Relaxed structures: Fm-3m Al(100) on F-43m ScNiBi(100)

5 cells of Al(100) on 2 of ScNiBi(100), with [031] along [001]; the film is strained by −1.5% and −1.5% in the plane and +1.8% along its normal. The learned potential PET-MAD placed the film on the substrate, for up to three pairs of terminations. DFT then relaxed up to 6 Å on each side of the interface, with the rest of the substrate held and the rest of the film rigid, and the same atoms of each slab alone.

The interface (30 Al, 16 Bi, 16 Ni and 16 Sc atoms), relaxed in r2SCAN+rVV10:
78
Lattice="4.3807 4.3807 0 -4.3807 4.3807 0 0 0 50.4" pbc="T T F"
Ni 2.183 4.385 7.265
Bi -4.247 4.388 8.303
Bi -0.14 4.391 8.305
Sc 2.189 2.288 8.564
Sc 2.188 6.489 8.566
Ni -0.003 2.195 10.004
Ni -0.003 6.576 10.004
Sc 0 0.002 11.492
Sc -0.003 4.383 11.493
Bi -2.192 2.192 11.571
Bi 2.188 2.194 11.57
Ni -2.19 4.381 13.079
Ni 2.19 4.381 13.079
Bi 0 0 14.628
Sc -2.19 2.19 14.628
Sc 2.19 2.19 14.628
Bi 0 4.381 14.628
Ni 0 2.19 16.177
Ni 0 6.571 16.177
Sc 0 0 17.726
Bi -2.19 2.19 17.726
Bi 2.19 2.19 17.726
Sc 0 4.381 17.726
Ni -2.19 4.381 19.274
Ni 2.19 4.381 19.274
Bi 0 0 20.823
Sc -2.19 2.19 20.823
Sc 2.19 2.19 20.823
Bi 0 4.381 20.823
Ni 0 2.19 22.372
Ni 0 6.571 22.372
Sc 0 0 23.921
Bi -2.19 2.19 23.921
Bi 2.19 2.19 23.921
Sc 0 4.381 23.921
Ni -2.19 4.381 25.47
Ni 2.19 4.381 25.47
Sc -2.19 2.197 26.982
Bi 0.008 4.381 27.038
Bi 4.373 4.381 27.038
Sc -2.191 6.565 26.982
Ni 0 6.572 28.55
Ni 0 2.191 28.559
Bi -2.212 2.237 30.036
Bi -2.168 6.526 30.034
Sc 0.132 4.332 30.244
Sc 4.249 4.43 30.241
Ni -2.191 4.383 31.645
Al 2.189 4.384 32.864
Al 1.265 1.743 32.999
Al -1.266 2.644 33.001
Al -0.421 5.255 33.038
Al 0.419 7.894 33.038
Al -0.442 0.857 35.041
Al 0.441 3.531 35.042
Al 1.341 6.139 34.994
Al -1.343 7.01 34.994
Al -2.191 4.384 35.065
Al 1.31 1.752 37.054
Al -1.311 2.637 37.054
Al 2.19 4.385 37.056
Al -0.428 5.258 37.05
Al 0.426 7.891 37.05
Al -0.439 0.88 39.084
Al 0.437 3.509 39.084
Al -2.191 4.385 39.084
Al 1.313 6.137 39.084
Al -1.315 7.013 39.084
Al 1.312 1.756 41.123
Al -1.317 2.632 41.123
Al 2.188 4.385 41.123
Al -0.44 5.261 41.123
Al 0.436 7.889 41.123
Al -0.439 0.878 43.176
Al 0.437 3.507 43.176
Al -2.192 4.383 43.176
Al 1.313 6.135 43.176
Al -1.316 7.011 43.176

The slab of F-43m ScNiBi(100) alone (16 Bi, 16 Ni and 16 Sc atoms), relaxed in r2SCAN+rVV10:
48
Lattice="4.3807 4.3807 0 -4.3807 4.3807 0 0 0 38.4" pbc="T T F"
Ni 2.183 4.385 7.189
Bi -4.247 4.388 8.227
Bi -0.14 4.391 8.229
Sc 2.189 2.288 8.488
Sc 2.188 6.489 8.49
Ni -0.003 2.195 9.928
Ni -0.003 6.576 9.929
Sc 0 0.002 11.417
Sc -0.003 4.383 11.418
Bi -2.192 2.192 11.495
Bi 2.188 2.194 11.494
Ni -2.19 4.381 13.003
Ni 2.19 4.381 13.003
Bi 0 0 14.552
Sc -2.19 2.19 14.552
Sc 2.19 2.19 14.552
Bi 0 4.381 14.552
Ni 0 2.19 16.101
Ni 0 6.571 16.101
Sc 0 0 17.65
Bi -2.19 2.19 17.65
Bi 2.19 2.19 17.65
Sc 0 4.381 17.65
Ni -2.19 4.381 19.198
Ni 2.19 4.381 19.198
Bi 0 0 20.747
Sc -2.19 2.19 20.747
Sc 2.19 2.19 20.747
Bi 0 4.381 20.747
Ni 0 2.19 22.296
Ni 0 6.571 22.296
Sc 0 0 23.845
Bi -2.19 2.19 23.845
Bi 2.19 2.19 23.845
Sc 0 4.381 23.845
Ni -2.19 4.381 25.394
Ni 2.19 4.381 25.394
Bi 0.006 4.38 26.907
Bi 4.375 4.38 26.906
Sc -2.19 2.204 26.983
Sc -2.19 6.557 26.982
Ni 0.001 2.19 28.458
Ni 0.001 6.571 28.458
Sc -4.29 4.381 29.912
Sc -0.088 4.381 29.912
Bi 2.191 2.345 30.173
Bi 2.191 6.416 30.174
Ni -2.189 4.381 31.181

The strained slab of Fm-3m Al(100) alone (30 Al atoms), relaxed in r2SCAN+rVV10:
30
Lattice="4.3807 4.3807 0 -4.3807 4.3807 0 0 0 24" pbc="T T F"
Al 1.315 1.757 7.034
Al -1.313 2.633 7.034
Al 2.191 4.386 7.034
Al -0.437 5.262 7.034
Al 0.439 7.89 7.034
Al -0.437 0.881 9.041
Al 0.439 3.509 9.041
Al -2.19 4.386 9.041
Al 1.315 6.138 9.041
Al -1.313 7.014 9.041
Al 1.315 1.757 11.03
Al -1.313 2.633 11.03
Al 2.191 4.385 11.03
Al -0.437 5.262 11.03
Al 0.439 7.89 11.03
Al -0.438 0.881 13.018
Al 0.439 3.509 13.018
Al -2.19 4.385 13.018
Al 1.315 6.138 13.018
Al -1.314 7.014 13.018
Al 1.313 1.757 15.058
Al -1.315 2.633 15.058
Al 2.189 4.385 15.058
Al -0.439 5.262 15.058
Al 0.437 7.89 15.058
Al -0.438 0.879 17.11
Al 0.438 3.508 17.11
Al -2.19 4.384 17.11
Al 1.314 6.136 17.11
Al -1.314 7.012 17.11
